Relaxed structures: Im-3m Mo(100) on I41/amd YPO4(110)

6 cells of Mo(100) on 2 of YPO4(110), with [001] along [001]; the film is strained by +2.7% and −4.4% in the plane and +0.6% along its normal. The learned potential PET-MAD placed the film on the substrate, for up to three pairs of terminations. DFT then relaxed up to 6 Å on each side of the interface, with the rest of the substrate held and the rest of the film rigid, and the same atoms of each slab alone.

The interface (Mo48O64P16Y16), relaxed in r2SCAN+rVV10:
144
Lattice="3.1755 5.1166 0 -8.2444 5.1166 0 0 0 44.8" pbc="T T F"
O -1.206 1.251 6.594
O -1.315 3.856 6.583
O -3.741 6.368 6.594
O -3.85 8.972 6.583
P -1.267 2.556 7.387
P -3.801 7.673 7.387
Y -5.393 5.115 7.59
Y 0.317 5.115 7.59
O -2.545 2.28 8.278
O 0.002 2.838 8.289
O -5.079 7.397 8.278
O -2.533 7.955 8.289
O -3.781 4.772 9.106
O 1.929 4.772 9.106
O -7.004 5.463 9.101
O -1.294 5.463 9.101
P -0.001 0.001 9.946
Y -4.122 2.558 9.917
Y 1.588 2.558 9.917
P -2.536 5.117 9.946
O -0.208 1.264 10.795
O -2.325 3.852 10.792
O -2.742 6.381 10.795
O -4.86 8.969 10.792
O -5.175 3.855 11.513
O 0.535 3.855 11.513
O -5.603 6.378 11.513
O 0.107 6.378 11.513
Y -1.267 2.558 12.369
P -5.389 5.117 12.369
P 0.321 5.117 12.369
Y -3.802 7.675 12.369
O -6.617 4.753 13.22
O -0.907 4.753 13.22
O -4.162 5.481 13.22
O 1.548 5.481 13.22
O 0.36 2.194 13.944
O -2.895 2.922 13.944
O -2.174 7.311 13.944
O -5.429 8.039 13.944
Y 0 0 14.795
P -4.122 2.558 14.795
P 1.588 2.558 14.795
Y -2.534 5.117 14.795
O -4.341 3.82 15.646
O 1.369 3.82 15.646
O -6.438 6.413 15.646
O -0.728 6.413 15.646
O -1.049 1.297 16.37
O -1.486 3.82 16.37
O -3.583 6.413 16.37
O -4.02 8.936 16.37
P -1.267 2.558 17.221
Y -5.389 5.117 17.221
Y 0.321 5.117 17.221
P -3.802 7.675 17.221
O -2.495 2.194 18.072
O -0.04 2.922 18.072
O -5.029 7.311 18.072
O -2.574 8.039 18.072
O -3.762 4.753 18.796
O 1.948 4.753 18.796
O -7.017 5.481 18.796
O -1.307 5.481 18.796
P 0 0 19.646
Y -4.122 2.558 19.646
Y 1.588 2.558 19.646
P -2.534 5.117 19.646
O -0.219 1.264 20.5
O -2.315 3.852 20.495
O -2.752 6.382 20.494
O -4.848 8.967 20.496
O -5.152 3.838 21.239
O 0.535 3.866 21.237
O -5.597 6.364 21.224
O 0.089 6.393 21.245
Y -1.276 2.573 22.08
P -5.37 5.107 22.088
P 0.303 5.125 22.098
Y -3.788 7.66 22.072
O -6.606 4.739 22.933
O -0.927 4.755 22.943
O -4.142 5.475 22.938
O 1.534 5.497 22.949
O -5.407 7.998 23.639
O 0.334 2.245 23.678
O -2.874 2.94 23.702
O -2.188 7.287 23.684
Y -8.232 5.116 24.472
P -6.641 7.67 24.507
P -0.949 7.67 24.521
Y -2.545 5.115 24.592
O -4.391 3.834 25.331
O -6.491 6.385 25.343
O -0.703 6.382 25.327
O 1.49 3.821 25.376
Mo 2.358 3.939 27.406
Mo -4.437 4.587 27.372
Mo -0.427 5.631 27.351
Mo -7.248 6.216 27.405
Mo -1.653 2.89 27.462
Mo -3.205 7.288 27.458
Mo -3.995 2.528 28.841
Mo -2.412 5.09 28.833
Mo -1.281 0.806 28.861
Mo 0.313 3.365 28.874
Mo -6.735 4.247 28.864
Mo -5.158 6.81 28.863
Mo -1.836 2.962 30.491
Mo -4.583 4.657 30.49
Mo -0.247 5.516 30.488
Mo -7.331 6.354 30.496
Mo -2.99 7.208 30.485
Mo -5.748 8.927 30.494
Mo -1.26 0.827 32.028
Mo -4.003 2.528 32.02
Mo 0.334 3.379 32.03
Mo -6.746 4.225 32.029
Mo -2.414 5.084 32.022
Mo -5.162 6.788 32.028
Mo -1.833 2.951 33.637
Mo -4.581 4.657 33.637
Mo -0.245 5.51 33.637
Mo -7.329 6.362 33.637
Mo -2.993 7.215 33.637
Mo -5.742 8.921 33.637
Mo -1.251 0.82 35.185
Mo -3.999 2.525 35.185
Mo 0.336 3.378 35.185
Mo -6.748 4.231 35.185
Mo -2.412 5.083 35.185
Mo -5.16 6.789 35.185
Mo -1.829 2.951 36.849
Mo -4.578 4.657 36.849
Mo -0.242 5.51 36.849
Mo -7.326 6.362 36.849
Mo -2.99 7.215 36.849
Mo -5.738 8.921 36.849
Mo -1.243 0.82 38.235
Mo -3.991 2.526 38.235
Mo 0.344 3.378 38.235
Mo -6.739 4.231 38.235
Mo -2.404 5.084 38.235
Mo -5.152 6.79 38.235

The strained slab of Im-3m Mo(100) alone (Mo48), relaxed in r2SCAN+rVV10:
48
Lattice="3.1755 5.1166 0 -8.2444 5.1166 0 0 0 24" pbc="T T F"
Mo -1.904 3 6.623
Mo 2.389 3.902 6.602
Mo -4.677 4.746 6.624
Mo 0.016 5.329 6.624
Mo -7.051 6.174 6.602
Mo -2.756 7.075 6.623
Mo -1.17 0.79 8.048
Mo -3.918 2.479 8.034
Mo 0.407 3.32 8.049
Mo -6.668 4.169 8.048
Mo -2.331 5.038 8.031
Mo -5.069 6.755 8.048
Mo -1.766 2.916 9.687
Mo -4.507 4.618 9.662
Mo -0.155 5.458 9.662
Mo -7.231 6.307 9.669
Mo -2.896 7.16 9.686
Mo -5.676 8.885 9.669
Mo -1.169 0.777 11.215
Mo -3.919 2.479 11.218
Mo 0.414 3.329 11.215
Mo -6.668 4.181 11.215
Mo -2.331 5.038 11.217
Mo -5.077 6.747 11.215
Mo -1.751 2.906 12.823
Mo -4.5 4.612 12.823
Mo -0.164 5.464 12.823
Mo -7.248 6.317 12.823
Mo -2.912 7.17 12.823
Mo -5.66 8.876 12.823
Mo -1.17 0.774 14.371
Mo -3.918 2.48 14.371
Mo 0.418 3.333 14.371
Mo -6.666 4.186 14.371
Mo -2.33 5.038 14.371
Mo -5.078 6.744 14.371
Mo -1.748 2.906 16.036
Mo -4.496 4.612 16.036
Mo -0.16 5.464 16.036
Mo -7.244 6.317 16.036
Mo -2.908 7.17 16.036
Mo -5.656 8.875 16.036
Mo -1.162 0.775 17.421
Mo -3.91 2.48 17.421
Mo 0.426 3.333 17.421
Mo -6.658 4.186 17.421
Mo -2.322 5.039 17.421
Mo -5.07 6.744 17.421
